Relaxed structures: Pnnm CaCl2(110) on P4/nmm LaCuOS(101)

1 cell of CaCl2(110) on 1 of LaCuOS(101), with [001] along [010]; the film is strained by +4.3% and −4.3% in the plane and +0.5% along its normal. The learned potential PET-MAD placed the film on the substrate, for up to three pairs of terminations. DFT then relaxed up to 6 Å on each side of the interface, with the rest of the substrate held and the rest of the film rigid, and the same atoms of each slab alone.

The interface (10 Ca, 20 Cl, 12 Cu, 12 La, 12 O and 12 S atoms), relaxed in r2SCAN+rVV10:
78
Lattice="3.9645 0 0 0 9.3466 0 0 0 56" pbc="T T F"
S 0.005 1.304 6.67
O 3.963 4.824 7.025
Cu 1.985 0.558 7.445
La 1.975 3.729 7.487
La 3.963 6.772 8.333
O 1.981 5.675 8.802
Cu 0.003 1.07 9.03
S 1.989 9.019 9.573
S 0.005 3.103 10.122
O 0 6.44 10.626
Cu 1.982 1.807 10.664
La 1.98 5.316 11.197
La 0 8.44 11.918
Cu 0 2.62 12.455
O 1.982 7.294 12.455
S 1.982 1.4 13.027
S 0 4.682 13.679
Cu 1.982 3.461 14.25
O 0 8.134 14.25
La 1.982 6.988 14.787
La 0 0.775 15.508
Cu 0 4.302 16.045
O 1.982 8.975 16.045
S 1.982 3.081 16.617
S 0 6.363 17.269
O 0 0.469 17.841
Cu 1.982 5.143 17.841
La 1.982 8.669 18.378
La 0 2.457 19.099
O 1.982 1.31 19.636
Cu 0 5.983 19.636
S 1.982 4.763 20.207
S 0 8.045 20.859
O 0 2.151 21.431
Cu 1.982 6.824 21.431
La 1.982 1.004 21.968
La 0 4.127 22.707
Cu 0.002 7.599 23.212
O 1.983 2.992 23.26
S 1.984 6.364 23.81
S 0.001 0.408 24.322
Cu 1.982 8.422 24.869
O 0.001 3.823 25.085
La 1.983 2.654 25.591
La 3.964 5.7 26.428
Cu 3.964 8.944 26.456
O 1.983 4.55 27.053
S 1.982 8.132 27.268
Cl 0.002 2.054 27.864
Cl 3.964 5.885 29.278
Ca 1.984 3.742 29.368
Ca 0.003 8.662 29.542
Cl 1.985 0.839 30.33
Cl 0.003 3.469 31.291
Cl 0.009 7.695 32.164
Cl 1.989 1.382 33.741
Ca 0.009 3.245 34.017
Ca 1.991 7.919 34.017
Cl 1.993 5.109 34.292
Cl 0.009 8.174 35.826
Cl 0.009 2.795 36.709
Cl 1.989 5.858 38.243
Ca 1.991 3.048 38.519
Ca 0.009 7.721 38.519
Cl 1.993 0.238 38.794
Cl 0.009 3.304 40.328
Cl 0.009 7.271 41.211
Cl 1.989 0.988 42.745
Ca 0.009 2.85 43.02
Ca 1.991 7.524 43.021
Cl 1.993 4.714 43.296
Cl 0.009 7.835 44.833
Cl 0.011 2.421 45.734
Cl 1.996 5.553 47.376
Ca 0.014 7.374 47.463
Ca 1.991 2.671 47.654
Cl 1.998 9.124 48.01
Cl 0.009 2.914 49.353

The strained slab of Pnnm CaCl2(110) alone (10 Ca and 20 Cl atoms), relaxed in r2SCAN+rVV10:
30
Lattice="3.9645 0 0 0 9.3466 0 0 0 35.84" pbc="T T F"
Cl 0.011 3.201 7.086
Cl 1.999 6.337 8.43
Ca 1.993 3.443 8.784
Ca 0.015 8.087 8.976
Cl 1.997 0.562 9.064
Cl 0.012 3.694 10.705
Cl 0.012 7.63 11.607
Cl 1.993 1.402 13.142
Ca 0.013 3.265 13.418
Ca 1.995 7.939 13.418
Cl 1.996 5.129 13.693
Cl 0.013 8.194 15.227
Cl 0.013 2.815 16.11
Cl 1.993 5.878 17.644
Ca 1.995 3.068 17.92
Ca 0.013 7.741 17.92
Cl 1.996 0.258 18.195
Cl 0.013 3.324 19.729
Cl 0.013 7.291 20.612
Cl 1.993 1.008 22.146
Ca 0.013 2.87 22.422
Ca 1.995 7.544 22.422
Cl 1.996 4.734 22.697
Cl 0.012 7.855 24.234
Cl 0.014 2.441 25.135
Cl 1.999 5.573 26.777
Ca 0.018 7.394 26.864
Ca 1.995 2.691 27.056
Cl 2.002 9.145 27.411
Cl 0.013 2.935 28.754

The interface (10 Ca, 20 Cl, 12 Cu, 12 La, 12 O and 12 S atoms), relaxed in r2SCAN+rVV10:
78
Lattice="3.9645 0 0 0 9.3466 0 0 0 57.6" pbc="T T F"
La 0.002 6.984 6.946
O 1.984 5.944 7.143
S 1.989 9.231 7.807
Cu 0.005 1.007 7.921
S 0.003 3.155 8.665
O 0.003 6.518 9.101
Cu 1.983 1.986 9.32
La 1.982 5.305 9.552
La 3.963 8.467 10.48
O 1.983 7.282 10.93
Cu 0.004 2.648 10.984
S 1.988 1.373 11.585
S 0 4.682 12.176
Cu 1.982 3.461 12.748
O 0 8.134 12.748
La 1.982 6.988 13.285
La 0 0.775 14.006
Cu 0 4.302 14.543
O 1.982 8.975 14.543
S 1.982 3.081 15.114
S 0 6.363 15.766
O 0 0.469 16.338
Cu 1.982 5.143 16.338
La 1.982 8.669 16.875
La 0 2.457 17.596
O 1.982 1.31 18.133
Cu 0 5.983 18.133
S 1.982 4.763 18.705
S 0 8.045 19.356
O 0 2.151 19.928
Cu 1.982 6.824 19.928
La 1.982 1.004 20.465
La 0 4.138 21.186
O 1.982 2.992 21.723
Cu 0 7.665 21.723
S 1.982 6.444 22.295
S 3.962 0.407 22.855
Cu 1.983 8.487 23.499
O 3.957 3.932 23.56
La 1.98 2.694 24.044
La 3.931 5.814 24.884
Cu 0.008 9.139 25.141
O 1.949 4.653 25.615
S 1.971 7.925 25.791
S 0.049 1.904 26.278
Cu 2.027 0.71 26.554
La 1.821 3.766 27.813
O 3.767 4.681 28.507
Cl 2.923 0.761 29.088
Ca 3.568 5.293 30.665
Cl 1.537 7.169 30.68
Ca 1.012 0.532 30.889
Cl 1.535 3.377 30.876
Cl 3.038 0.735 32.686
Cl 3.303 5.102 33.495
Cl 1.294 7.982 35.086
Ca 3.278 0.498 35.362
Ca 1.296 5.173 35.362
Cl 1.297 2.362 35.637
Cl 3.278 5.428 37.171
Cl 3.278 0.048 38.055
Cl 1.294 3.112 39.588
Ca 1.296 0.302 39.864
Ca 3.278 4.974 39.864
Cl 1.297 6.838 40.139
Cl 3.278 0.557 41.673
Cl 3.278 4.524 42.557
Cl 1.294 7.588 44.09
Ca 3.278 0.104 44.366
Ca 1.296 4.778 44.366
Cl 1.297 1.968 44.641
Cl 3.278 5.088 46.178
Cl 3.28 9.021 47.079
Cl 1.3 2.806 48.722
Ca 3.283 4.628 48.808
Ca 1.296 9.271 49
Cl 1.302 6.378 49.355
Cl 3.278 0.168 50.698
